Relaxed crystal structures

Ba4Zr3TiO12 (P4/mmm), relaxed in r2SCAN+rVV10:
{"group": "P4/mmm", "cell": {"a": 4.153, "c": 16.521}, "sites": [["Ba", "2g", 0, 0, 0.1277], ["Ba", "2g", 0, 0, 0.3829], ["Zr", "1c", 0.5, 0.5, 0], ["Zr", "2h", 0.5, 0.5, 0.2546], ["Ti", "1d", 0.5, 0.5, 0.5], ["O", "2e", 0, 0.5, 0.5], ["O", "2f", 0, 0.5, 0], ["O", "2h", 0.5, 0.5, 0.1276], ["O", "2h", 0.5, 0.5, 0.3835], ["O", "4i", 0, 0.5, 0.2544]]}

Ba3SrZn2W2O12 (R3m), relaxed in r2SCAN+rVV10:
{"group": "R3m", "cell": {"a": 5.695, "c": 27.88}, "sites": [["Ba", "3a", 0, 0, 0], ["Ba", "3a", 0, 0, 0.2499], ["Ba", "3a", 0, 0, 0.4997], ["Sr", "3a", 0, 0, 0.7498], ["Zn", "3a", 0, 0, 0.1246], ["Zn", "3a", 0, 0, 0.6251], ["W", "3a", 0, 0, 0.3756], ["W", "3a", 0, 0, 0.8739], ["O", "9b", 0.158, 0.842, 0.8339], ["O", "9b", 0.1602, 0.8398, 0.3361], ["O", "9b", 0.1741, 0.8259, 0.0817], ["O", "9b", 0.1744, 0.8256, 0.5807]]}

Li2Ba5W3O15 (P63mc), relaxed in r2SCAN+rVV10:
{"group": "P6_3mc", "cell": {"a": 5.728, "c": 23.744}, "sites": [["Li", "2a", 0, 0, 0], ["Li", "2b", "1/3", "2/3", 0.1704], ["Ba", "2a", 0, 0, 0.1416], ["Ba", "2a", 0, 0, 0.3396], ["Ba", "2b", "1/3", "2/3", 0.0426], ["Ba", "2b", "1/3", "2/3", 0.4464], ["Ba", "2b", "1/3", "2/3", 0.7331], ["W", "2b", "1/3", "2/3", 0.2873], ["W", "2b", "1/3", "2/3", 0.589], ["W", "2b", "1/3", "2/3", 0.8929], ["O", "6c", 0.1756, 0.8244, 0.5424], ["O", "6c", 0.1769, 0.8231, 0.2473], ["O", "6c", 0.1764, 0.8236, 0.9328], ["O", "6c", 0.491, 0.509, 0.6369], ["O", "6c", 0.4998, 0.5002, 0.8401]]}

Li2Ba5W3O15 (P63mc), relaxed in r2SCAN:
{"group": "P6_3mc", "cell": {"a": 5.754, "c": 23.894}, "sites": [["Li", "2a", 0, 0, 0], ["Li", "2b", "1/3", "2/3", 0.169], ["Ba", "2a", 0, 0, 0.1402], ["Ba", "2a", 0, 0, 0.3386], ["Ba", "2b", "1/3", "2/3", 0.0416], ["Ba", "2b", "1/3", "2/3", 0.4453], ["Ba", "2b", "1/3", "2/3", 0.7321], ["W", "2b", "1/3", "2/3", 0.2865], ["W", "2b", "1/3", "2/3", 0.588], ["W", "2b", "1/3", "2/3", 0.8916], ["O", "6c", 0.1762, 0.8238, 0.5416], ["O", "6c", 0.1776, 0.8224, 0.2468], ["O", "6c", 0.1773, 0.8227, 0.9313], ["O", "6c", 0.4905, 0.5095, 0.6356], ["O", "6c", 0.4998, 0.5002, 0.8391]]}

Ba2SrUO6 (P21/c), relaxed in r2SCAN+rVV10:
{"group": "P2_1/c", "cell": {"a": 6.237, "b": 6.268, "c": 10.767, "beta": 125.13}, "sites": [["Ba", "4e", 0.2577, 0.0332, 0.7493], ["Sr", "2a", 0, 0, 0], ["U", "2d", 0.5, 0, 0.5], ["O", "4e", 0.1837, 0.0287, 0.2725], ["O", "4e", 0.2783, 0.692, 0.0436], ["O", "4e", 0.3625, 0.2333, 0.0519]]}

Ba3MgNb2O9 (P-3m1), relaxed in r2SCAN+rVV10:
{"group": "P-3m1", "cell": {"a": 5.765, "c": 7.076}, "sites": [["Ba", "1a", 0, 0, 0], ["Ba", "2d", "1/3", "2/3", 0.3335], ["Mg", "1b", 0, 0, 0.5], ["Nb", "2d", "1/3", "2/3", 0.8211], ["O", "3e", 0.5, 0, 0], ["O", "6i", 0.1714, 0.8286, 0.6741]]}
